Relaxed structures: Pna21 MgGeN2(010) on F-43m AlAs(110)

3 cells of MgGeN2(010) on 4 of AlAs(110), with [100] along [001]; the film is strained by +3.5% and +3.2% in the plane and −2.1% along its normal. The learned potential PET-MAD placed the film on the substrate, for up to three pairs of terminations. DFT then relaxed up to 6 Å on each side of the interface, with the rest of the substrate held and the rest of the film rigid, and the same atoms of each slab alone.

The interface (36 Al, 36 As, 36 Ge, 36 Mg and 72 N atoms), relaxed in r2SCAN+rVV10:
216
Lattice="0 5.6672 0 -16.0292 0 0 0 0 50.4" pbc="T T F"
As -14.03 4.08 7.378
As -10.022 4.08 7.378
As -6.015 4.08 7.378
As -2.008 4.08 7.378
Al -12.025 5.238 8.057
Al -8.018 5.238 8.057
Al -4.011 5.238 8.057
Al -0.003 5.238 8.057
Al -14.025 2.849 9.5
Al -10.018 2.849 9.5
Al -6.01 2.849 9.5
Al -2.003 2.849 9.5
As -12.023 1.425 9.613
As -8.015 1.425 9.613
As -4.008 1.425 9.613
As -0.001 1.425 9.613
As -14.025 4.222 11.577
As -10.017 4.222 11.577
As -6.01 4.222 11.577
As -2.003 4.222 11.577
Al -12.02 5.653 11.616
Al -8.013 5.653 11.616
Al -4.006 5.653 11.616
Al 0.002 5.653 11.616
As -12.022 1.417 13.599
As -8.015 1.417 13.599
As -4.007 1.417 13.599
As 0 1.417 13.599
Al -14.026 2.834 13.599
Al -10.018 2.834 13.599
Al -6.011 2.834 13.599
Al -2.004 2.834 13.599
Al -12.022 0 15.603
Al -8.015 0 15.603
Al -4.007 0 15.603
Al 0 0 15.603
As -14.026 4.25 15.603
As -10.018 4.25 15.603
As -6.011 4.25 15.603
As -2.004 4.25 15.603
As -12.022 1.417 17.607
As -8.015 1.417 17.607
As -4.007 1.417 17.607
As 0 1.417 17.607
Al -14.026 2.834 17.607
Al -10.018 2.834 17.607
Al -6.011 2.834 17.607
Al -2.004 2.834 17.607
As -1.997 4.323 19.53
Al -3.996 0.019 19.62
As -10.066 4.269 19.598
As -6.005 4.276 19.553
Al -15.951 5.648 19.615
Al -8.061 5.614 19.576
Al -12.054 0.094 19.704
As -13.981 4.211 19.653
Al -6.009 2.606 21.307
Al -2.014 2.735 21.338
As -8.052 1.329 21.598
As -0.026 1.435 21.571
Al -9.964 2.902 21.613
As -3.99 1.281 21.767
As -11.983 1.518 21.78
Al -14.083 2.949 21.799
As -6.106 3.973 23.284
As -1.799 3.894 23.467
As -14.267 4.627 23.554
Al -7.55 0.091 23.655
Al -0.389 0.217 23.664
Al -3.962 3.056 23.699
As -9.703 4.32 23.674
Al -12.02 5.561 23.695
N -9.822 2.983 25.02
Ge -11.817 2.876 25.056
Mg -3.505 0.505 25.206
N -1.416 0.75 25.24
N -7.135 0.866 25.314
Mg -9.551 1.008 25.346
N -4.41 2.32 25.296
Ge -6.267 2.566 25.272
N -11.967 0.796 25.369
N -15.086 2.363 25.374
Ge -0.787 2.584 25.366
Mg -14.113 0.688 25.491
N -6.89 3.626 26.688
Mg -14.314 3.487 26.836
N -12.196 3.647 26.811
Mg -9.02 3.619 26.816
N -1.542 3.633 26.757
Ge -6.346 5.425 26.777
Ge -0.908 5.404 26.835
Mg -3.648 3.431 26.862
Ge -11.64 5.404 26.929
N -4.452 5.403 26.899
N -9.766 5.542 27.02
N -15.086 5.406 27.059
N -7.062 0.542 28.305
N -1.76 0.552 28.283
N -12.446 0.578 28.37
Ge -3.651 0.579 28.416
Mg -11.665 2.511 28.443
Mg -6.334 2.517 28.441
Mg -0.962 2.508 28.448
Ge -14.332 0.599 28.522
Ge -8.949 0.627 28.486
N -14.874 2.4 28.611
N -9.497 2.437 28.553
N -4.202 2.384 28.584
N -4.178 5.239 29.926
N -14.87 5.24 30
N -9.501 5.258 29.966
Ge -14.308 3.438 30.062
Ge -8.965 3.438 30.062
Ge -3.622 3.438 30.062
Mg -11.667 5.341 30.075
Mg -6.324 5.341 30.075
Mg -0.98 5.341 30.075
N -12.427 3.376 30.18
N -7.084 3.376 30.18
N -1.741 3.376 30.18
N -15.096 2.67 31.569
N -9.753 2.67 31.569
N -4.41 2.67 31.569
Mg -14.34 0.703 31.672
Mg -8.997 0.703 31.672
Mg -3.653 0.703 31.672
Ge -11.635 2.608 31.686
Ge -6.291 2.608 31.686
Ge -0.948 2.608 31.686
N -12.175 0.791 31.79
N -6.832 0.791 31.79
N -1.489 0.791 31.79
N -12.176 3.625 33.185
N -6.832 3.625 33.185
N -1.49 3.625 33.185
Mg -14.339 3.537 33.305
Mg -8.996 3.537 33.305
Mg -3.653 3.537 33.305
Ge -11.635 5.441 33.289
Ge -6.292 5.441 33.289
Ge -0.949 5.441 33.289
N -15.098 5.503 33.408
N -9.754 5.503 33.408
N -4.411 5.503 33.408
N -12.427 0.543 34.795
N -7.084 0.543 34.795
N -1.741 0.543 34.795
Ge -14.308 0.604 34.914
Ge -8.965 0.604 34.914
Ge -3.622 0.604 34.914
Mg -11.667 2.508 34.9
Mg -6.324 2.508 34.9
Mg -0.981 2.508 34.9
N -14.849 2.42 35.018
N -9.506 2.42 35.018
N -4.163 2.42 35.018
N -14.849 5.254 36.413
N -9.506 5.254 36.413
N -4.163 5.254 36.413
Ge -14.308 3.438 36.517
Ge -8.965 3.438 36.517
Ge -3.622 3.438 36.517
Mg -11.667 5.341 36.53
Mg -6.324 5.341 36.53
Mg -0.98 5.341 36.53
N -12.427 3.376 36.635
N -7.084 3.376 36.635
N -1.741 3.376 36.635
N -15.096 2.67 38.024
N -9.753 2.67 38.024
N -4.41 2.67 38.024
Mg -14.34 0.703 38.127
Mg -8.997 0.703 38.127
Mg -3.653 0.703 38.127
Ge -11.635 2.608 38.141
Ge -6.291 2.608 38.141
Ge -0.948 2.608 38.141
N -12.175 0.791 38.245
N -6.832 0.791 38.245
N -1.489 0.791 38.245
N -12.178 3.624 39.639
N -6.836 3.624 39.639
N -1.492 3.624 39.639
Mg -14.339 3.545 39.719
Mg -8.996 3.545 39.719
Mg -3.653 3.545 39.719
Ge -11.626 5.442 39.738
Ge -6.283 5.442 39.738
Ge -0.94 5.442 39.738
N -15.082 5.516 39.855
N -9.739 5.516 39.855
N -4.396 5.516 39.855
N -12.409 0.54 41.261
N -7.066 0.54 41.261
N -1.723 0.54 41.261
Ge -14.291 0.607 41.382
Ge -8.947 0.607 41.382
Ge -3.604 0.607 41.382
Mg -11.643 2.487 41.401
Mg -6.3 2.487 41.401
Mg -0.957 2.487 41.401
N -14.877 2.402 41.502
N -9.534 2.402 41.502
N -4.191 2.402 41.502
Ge -14.079 3.604 42.666
Ge -8.736 3.604 42.666
Ge -3.393 3.604 42.666
N -14.905 5.215 42.791
N -9.562 5.215 42.791
N -4.219 5.215 42.791
Mg -11.581 5.201 42.898
Mg -6.238 5.201 42.898
Mg -0.895 5.201 42.898
N -12.403 3.394 43.054
N -7.06 3.394 43.054
N -1.717 3.394 43.054

The strained slab of Pna21 MgGeN2(010) alone (36 Ge, 36 Mg and 72 N atoms), relaxed in r2SCAN+rVV10:
144
Lattice="0 5.6672 0 -16.0292 0 0 0 0 32" pbc="T T F"
N -15.036 2.823 7.042
N -9.692 2.823 7.042
N -4.349 2.823 7.042
Mg -14.217 1.013 7.196
Mg -8.873 1.013 7.196
Mg -3.53 1.013 7.196
N -12.199 1.012 7.325
N -6.856 1.012 7.325
N -1.513 1.012 7.325
Ge -11.371 2.628 7.43
Ge -6.028 2.628 7.43
Ge -0.685 2.628 7.43
N -12.167 3.828 8.604
N -6.824 3.828 8.604
N -1.481 3.828 8.604
Mg -14.274 3.73 8.693
Mg -8.931 3.73 8.694
Mg -3.588 3.73 8.694
Ge -11.578 5.618 8.723
Ge -6.235 5.618 8.723
Ge -0.892 5.618 8.723
N -15.036 0.009 8.839
N -9.693 0.009 8.839
N -4.35 0.009 8.839
N -12.364 0.708 10.256
N -7.021 0.708 10.256
N -1.678 0.708 10.256
Ge -14.253 0.78 10.358
Ge -8.91 0.78 10.358
Ge -3.567 0.78 10.358
Mg -11.622 2.678 10.374
Mg -6.279 2.678 10.374
Mg -0.935 2.678 10.374
N -14.806 2.597 10.465
N -9.463 2.597 10.465
N -4.12 2.597 10.465
N -14.813 5.425 11.85
N -9.47 5.425 11.85
N -4.127 5.425 11.85
Ge -14.26 3.615 11.962
Ge -8.917 3.615 11.962
Ge -3.574 3.615 11.962
Mg -11.619 5.519 11.975
Mg -6.276 5.519 11.975
Mg -0.932 5.519 11.975
N -12.379 3.553 12.08
N -7.036 3.553 12.08
N -1.693 3.553 12.08
N -15.048 2.847 13.469
N -9.705 2.847 13.469
N -4.362 2.847 13.469
Mg -14.291 0.88 13.572
Mg -8.948 0.88 13.572
Mg -3.605 0.88 13.572
Ge -11.586 2.785 13.586
Ge -6.243 2.785 13.586
Ge -0.9 2.785 13.586
N -12.127 0.968 13.69
N -6.784 0.968 13.69
N -1.441 0.968 13.69
N -12.128 3.802 15.085
N -6.785 3.802 15.085
N -1.442 3.802 15.085
Mg -14.291 3.714 15.205
Mg -8.948 3.714 15.205
Mg -3.605 3.714 15.205
Ge -11.587 5.619 15.189
Ge -6.244 5.619 15.189
Ge -0.901 5.619 15.189
N -15.05 0.013 15.308
N -9.706 0.013 15.308
N -4.363 0.013 15.308
N -12.379 0.72 16.695
N -7.036 0.72 16.695
N -1.693 0.72 16.695
Ge -14.26 0.782 16.814
Ge -8.917 0.782 16.814
Ge -3.574 0.782 16.814
Mg -11.619 2.685 16.8
Mg -6.276 2.685 16.8
Mg -0.933 2.685 16.8
N -14.801 2.597 16.919
N -9.458 2.597 16.919
N -4.115 2.597 16.919
N -14.801 5.431 18.313
N -9.458 5.431 18.313
N -4.115 5.431 18.313
Ge -14.26 3.615 18.418
Ge -8.917 3.615 18.418
Ge -3.574 3.615 18.418
Mg -11.619 5.519 18.431
Mg -6.276 5.519 18.431
Mg -0.932 5.519 18.431
N -12.379 3.553 18.535
N -7.036 3.553 18.535
N -1.693 3.553 18.535
N -15.048 2.847 19.924
N -9.705 2.847 19.924
N -4.362 2.847 19.924
Mg -14.291 0.88 20.027
Mg -8.948 0.88 20.027
Mg -3.605 0.88 20.027
Ge -11.586 2.785 20.041
Ge -6.243 2.785 20.041
Ge -0.9 2.785 20.041
N -12.127 0.968 20.145
N -6.784 0.968 20.145
N -1.441 0.968 20.145
N -12.13 3.802 21.539
N -6.787 3.802 21.539
N -1.444 3.802 21.539
Mg -14.291 3.723 21.619
Mg -8.948 3.723 21.619
Mg -3.605 3.723 21.619
Ge -11.578 5.619 21.638
Ge -6.235 5.619 21.638
Ge -0.892 5.619 21.638
N -15.034 0.026 21.756
N -9.691 0.026 21.756
N -4.348 0.026 21.756
N -12.361 0.718 23.162
N -7.018 0.718 23.162
N -1.675 0.718 23.162
Ge -14.243 0.784 23.282
Ge -8.899 0.784 23.282
Ge -3.556 0.784 23.282
Mg -11.595 2.665 23.301
Mg -6.252 2.665 23.301
Mg -0.909 2.665 23.301
N -14.829 2.579 23.402
N -9.486 2.579 23.402
N -4.143 2.579 23.402
Ge -14.031 3.781 24.566
Ge -8.688 3.781 24.566
Ge -3.345 3.781 24.566
N -14.857 5.393 24.691
N -9.514 5.393 24.691
N -4.171 5.393 24.691
Mg -11.533 5.378 24.798
Mg -6.19 5.378 24.798
Mg -0.847 5.378 24.798
N -12.355 3.571 24.954
N -7.012 3.571 24.954
N -1.669 3.571 24.954

The interface (36 Al, 36 As, 36 Ge, 36 Mg and 72 N atoms), relaxed in r2SCAN+rVV10:
216
Lattice="0 5.6672 0 -16.0292 0 0 0 0 50.4" pbc="T T F"
As -14.03 4.08 7.284
As -10.022 4.08 7.284
As -6.015 4.08 7.284
As -2.008 4.08 7.284
Al -12.025 5.238 7.963
Al -8.018 5.238 7.963
Al -4.011 5.238 7.963
Al -0.003 5.238 7.963
Al -14.025 2.849 9.406
Al -10.018 2.849 9.406
Al -6.01 2.849 9.406
Al -2.003 2.849 9.406
As -12.023 1.425 9.519
As -8.015 1.425 9.519
As -4.008 1.425 9.519
As -0.001 1.425 9.519
As -14.025 4.222 11.483
As -10.017 4.222 11.483
As -6.01 4.222 11.483
As -2.003 4.222 11.483
Al -12.02 5.653 11.522
Al -8.013 5.653 11.522
Al -4.006 5.653 11.522
Al 0.002 5.653 11.522
As -12.022 1.417 13.505
As -8.015 1.417 13.505
As -4.007 1.417 13.505
As 0 1.417 13.505
Al -14.026 2.834 13.505
Al -10.018 2.834 13.505
Al -6.011 2.834 13.505
Al -2.004 2.834 13.505
Al -12.022 0 15.509
Al -8.015 0 15.509
Al -4.007 0 15.509
Al 0 0 15.509
As -14.026 4.25 15.509
As -10.018 4.25 15.509
As -6.011 4.25 15.509
As -2.004 4.25 15.509
As -12.022 1.417 17.513
As -8.015 1.417 17.513
As -4.007 1.417 17.513
As 0 1.417 17.513
Al -14.026 2.834 17.513
Al -10.018 2.834 17.513
Al -6.011 2.834 17.513
Al -2.004 2.834 17.513
As -9.914 4.292 19.445
As -13.996 4.249 19.492
As -5.982 4.272 19.523
As -2.023 4.289 19.503
Al -11.947 5.618 19.509
Al -0.016 5.631 19.488
Al -7.931 0.083 19.599
Al -4.009 0.059 19.552
Al -13.986 2.623 21.313
Al -9.829 2.688 21.254
As -11.882 1.339 21.511
As -0.098 1.425 21.461
As -3.964 1.581 21.518
Al -6.066 2.894 21.559
Al -1.991 3.022 21.572
As -7.923 1.267 21.751
As -14.549 4.079 23.131
As -10.095 3.955 23.281
Al -15.839 0.316 23.601
Al -4.197 0.298 23.558
Al -10.599 0.562 23.577
As -5.88 4.278 23.602
As -2.039 4.593 23.689
Al -12.402 4.351 24.16
N -4.566 1.23 25.139
Mg -6.826 0.966 25.213
N -15.657 1.27 25.165
N -10.178 1.26 25.213
Ge -14.889 2.964 25.249
Ge -4.447 3.079 25.201
N -2.435 3.366 25.214
Mg -1.792 1.322 25.394
Ge -9.475 2.939 25.388
Mg -12.243 1.14 25.524
N -12.98 3.083 25.535
N -7.693 2.781 25.662
N -15.708 3.857 26.68
Mg -14.964 0.138 26.84
Mg -9.533 0.128 26.84
N -5.001 3.799 26.816
N -10.32 3.855 26.825
Ge -1.555 3.975 26.841
Mg -4.275 0.097 26.892
Ge -6.893 3.797 26.946
N -2.118 0.078 27.023
Ge -12.184 3.892 27.027
N -7.4 5.628 27.003
N -12.844 0.001 27.149
N -2.09 2.887 28.295
Ge -6.879 1.022 28.506
Ge -1.524 1.075 28.508
N -12.789 2.846 28.463
N -7.391 2.831 28.496
Mg -4.256 2.942 28.524
Mg -14.93 2.983 28.498
Mg -9.53 2.956 28.541
N -15.674 1.004 28.616
Ge -12.213 1.049 28.58
N -10.327 0.994 28.626
N -4.983 0.974 28.629
N -7.658 0.264 30.021
N -2.306 0.305 30.008
Ge -14.888 0.224 30.137
Ge -9.545 0.224 30.137
Ge -4.202 0.224 30.137
N -13.005 0.274 30.066
Mg -12.247 3.988 30.123
Mg -6.904 3.988 30.123
Mg -1.561 3.988 30.123
N -15.43 4.076 30.242
N -10.087 4.076 30.242
N -4.744 4.076 30.242
N -15.43 1.242 31.637
N -10.086 1.242 31.637
N -4.743 1.242 31.637
Ge -14.889 3.058 31.741
Ge -9.546 3.058 31.741
Ge -4.202 3.058 31.741
Mg -12.247 1.155 31.754
Mg -6.904 1.155 31.754
Mg -1.561 1.155 31.754
N -13.008 3.12 31.859
N -7.665 3.12 31.859
N -2.322 3.12 31.859
N -15.677 3.826 33.248
N -10.334 3.826 33.248
N -4.991 3.826 33.248
Mg -14.92 0.126 33.351
Mg -9.577 0.126 33.351
Mg -4.234 0.126 33.351
Ge -12.215 3.888 33.365
Ge -6.872 3.888 33.365
Ge -1.529 3.888 33.365
N -12.756 0.038 33.469
N -7.413 0.038 33.469
N -2.07 0.038 33.469
N -12.756 2.871 34.864
N -7.413 2.871 34.864
N -2.07 2.871 34.864
Ge -12.215 1.055 34.968
Ge -6.872 1.055 34.968
Ge -1.529 1.055 34.968
Mg -14.92 2.959 34.984
Mg -9.577 2.959 34.984
Mg -4.234 2.959 34.984
N -15.678 0.993 35.087
N -10.335 0.993 35.087
N -4.992 0.993 35.087
N -13.008 0.286 36.474
N -7.664 0.286 36.474
N -2.321 0.286 36.474
Ge -14.888 0.224 36.593
Ge -9.545 0.224 36.593
Ge -4.202 0.224 36.593
Mg -12.247 3.988 36.579
Mg -6.904 3.988 36.579
Mg -1.561 3.988 36.579
N -15.43 4.076 36.697
N -10.087 4.076 36.697
N -4.744 4.076 36.697
N -15.43 1.242 38.092
N -10.086 1.242 38.092
N -4.743 1.242 38.092
Mg -12.247 1.155 38.209
Mg -6.904 1.155 38.209
Mg -1.561 1.155 38.209
Ge -14.889 3.058 38.197
Ge -9.546 3.058 38.197
Ge -4.202 3.058 38.197
N -13.008 3.12 38.314
N -7.665 3.12 38.314
N -2.322 3.12 38.314
N -15.67 3.816 39.709
N -10.327 3.816 39.709
N -4.984 3.816 39.709
Mg -14.924 0.121 39.756
Mg -9.581 0.121 39.756
Mg -4.238 0.121 39.756
Ge -12.212 3.877 39.819
Ge -6.869 3.877 39.819
Ge -1.526 3.877 39.819
N -12.766 0.025 39.914
N -7.423 0.025 39.914
N -2.08 0.025 39.914
N -12.765 2.855 41.325
N -7.422 2.855 41.325
N -2.079 2.855 41.325
Ge -12.237 1.049 41.426
Ge -6.894 1.049 41.426
Ge -1.551 1.049 41.426
N -15.694 1.017 41.539
N -10.351 1.017 41.539
N -5.007 1.017 41.539
Mg -14.911 2.923 41.498
Mg -9.568 2.923 41.498
Mg -4.225 2.923 41.498
Ge -14.814 5.583 42.711
Ge -9.471 5.583 42.711
Ge -4.128 5.583 42.711
N -13.048 0.215 42.865
N -7.705 0.215 42.865
N -2.362 0.215 42.865
Mg -12.149 4.034 42.965
Mg -6.806 4.034 42.965
Mg -1.462 4.034 42.965
N -15.492 4.036 43.129
N -10.149 4.036 43.129
N -4.806 4.036 43.129

The strained slab of Pna21 MgGeN2(010) alone (36 Ge, 36 Mg and 72 N atoms), relaxed in r2SCAN+rVV10:
144
Lattice="0 5.6672 0 -16.0292 0 0 0 0 32" pbc="T T F"
N -15.328 1.062 7.04
N -9.985 1.062 7.04
N -4.642 1.062 7.04
Mg -11.988 1.052 7.191
Mg -6.645 1.052 7.191
Mg -1.302 1.052 7.191
N -12.877 2.9 7.309
N -7.534 2.9 7.309
N -2.191 2.9 7.309
Ge -14.648 2.612 7.451
Ge -9.305 2.612 7.451
Ge -3.962 2.612 7.451
N -15.522 3.717 8.63
N -10.179 3.717 8.63
N -4.836 3.717 8.63
Ge -12.068 3.744 8.741
Ge -6.725 3.744 8.741
Ge -1.381 3.744 8.741
Mg -14.74 5.622 8.664
Mg -9.397 5.622 8.664
Mg -4.054 5.622 8.664
N -12.601 5.55 8.839
N -7.258 5.55 8.839
N -1.915 5.55 8.839
Ge -12.043 0.907 10.343
Ge -6.699 0.907 10.343
Ge -1.356 0.907 10.343
N -12.595 2.721 10.257
N -7.252 2.721 10.257
N -1.909 2.721 10.257
Mg -14.752 2.815 10.401
Mg -9.409 2.815 10.401
Mg -4.066 2.815 10.401
N -15.497 0.843 10.457
N -10.154 0.843 10.457
N -4.811 0.843 10.457
N -12.83 0.14 11.85
N -7.487 0.14 11.85
N -2.144 0.14 11.85
Ge -14.72 0.084 11.971
Ge -9.377 0.084 11.971
Ge -4.034 0.084 11.971
Mg -12.079 3.848 11.957
Mg -6.736 3.848 11.957
Mg -1.393 3.848 11.957
N -15.262 3.936 12.075
N -9.918 3.936 12.075
N -4.575 3.936 12.075
N -15.261 1.102 13.47
N -9.918 1.102 13.47
N -4.575 1.102 13.47
Mg -12.079 1.015 13.588
Mg -6.736 1.015 13.588
Mg -1.393 1.015 13.588
Ge -14.72 2.918 13.575
Ge -9.377 2.918 13.575
Ge -4.034 2.918 13.575
N -12.839 2.98 13.692
N -7.496 2.98 13.692
N -2.153 2.98 13.692
N -15.509 3.686 15.081
N -10.165 3.686 15.081
N -4.822 3.686 15.081
Ge -12.047 3.748 15.198
Ge -6.704 3.748 15.198
Ge -1.361 3.748 15.198
Mg -14.752 5.653 15.184
Mg -9.409 5.653 15.184
Mg -4.066 5.653 15.184
N -12.587 5.565 15.302
N -7.244 5.565 15.302
N -1.901 5.565 15.302
N -12.588 2.731 16.697
N -7.245 2.731 16.697
N -1.902 2.731 16.697
Ge -12.047 0.915 16.802
Ge -6.704 0.915 16.802
Ge -1.361 0.915 16.802
Mg -14.751 2.819 16.817
Mg -9.408 2.819 16.817
Mg -4.065 2.819 16.817
N -15.51 0.853 16.92
N -10.167 0.853 16.92
N -4.824 0.853 16.92
N -12.839 0.146 18.307
N -7.496 0.146 18.307
N -2.153 0.146 18.307
Ge -14.72 0.084 18.426
Ge -9.377 0.084 18.426
Ge -4.034 0.084 18.426
Mg -12.079 3.848 18.412
Mg -6.736 3.848 18.412
Mg -1.393 3.848 18.412
N -15.262 3.936 18.531
N -9.918 3.936 18.531
N -4.575 3.936 18.531
N -15.261 1.102 19.925
N -9.918 1.102 19.925
N -4.575 1.102 19.925
Mg -12.079 1.015 20.043
Mg -6.736 1.015 20.043
Mg -1.393 1.015 20.043
Ge -14.72 2.918 20.03
Ge -9.377 2.918 20.03
Ge -4.034 2.918 20.03
N -12.839 2.98 20.147
N -7.496 2.98 20.147
N -2.153 2.98 20.147
N -15.502 3.676 21.542
N -10.159 3.676 21.542
N -4.816 3.676 21.542
Mg -14.756 5.648 21.589
Mg -9.413 5.648 21.589
Mg -4.07 5.648 21.589
Ge -12.044 3.737 21.652
Ge -6.701 3.737 21.652
Ge -1.358 3.737 21.652
N -12.598 5.552 21.747
N -7.255 5.552 21.747
N -1.911 5.552 21.747
N -12.596 2.715 23.159
N -7.253 2.715 23.159
N -1.91 2.715 23.159
Ge -12.069 0.909 23.259
Ge -6.726 0.909 23.259
Ge -1.383 0.909 23.259
Mg -14.742 2.783 23.331
Mg -9.399 2.783 23.331
Mg -4.056 2.783 23.331
N -15.525 0.877 23.372
N -10.182 0.877 23.372
N -4.839 0.877 23.372
Ge -14.646 5.443 24.544
Ge -9.303 5.443 24.544
Ge -3.96 5.443 24.544
N -12.88 0.075 24.699
N -7.537 0.075 24.699
N -2.194 0.075 24.699
Mg -11.98 3.894 24.799
Mg -6.637 3.894 24.799
Mg -1.294 3.894 24.799
N -15.324 3.896 24.962
N -9.981 3.896 24.962
N -4.638 3.896 24.962
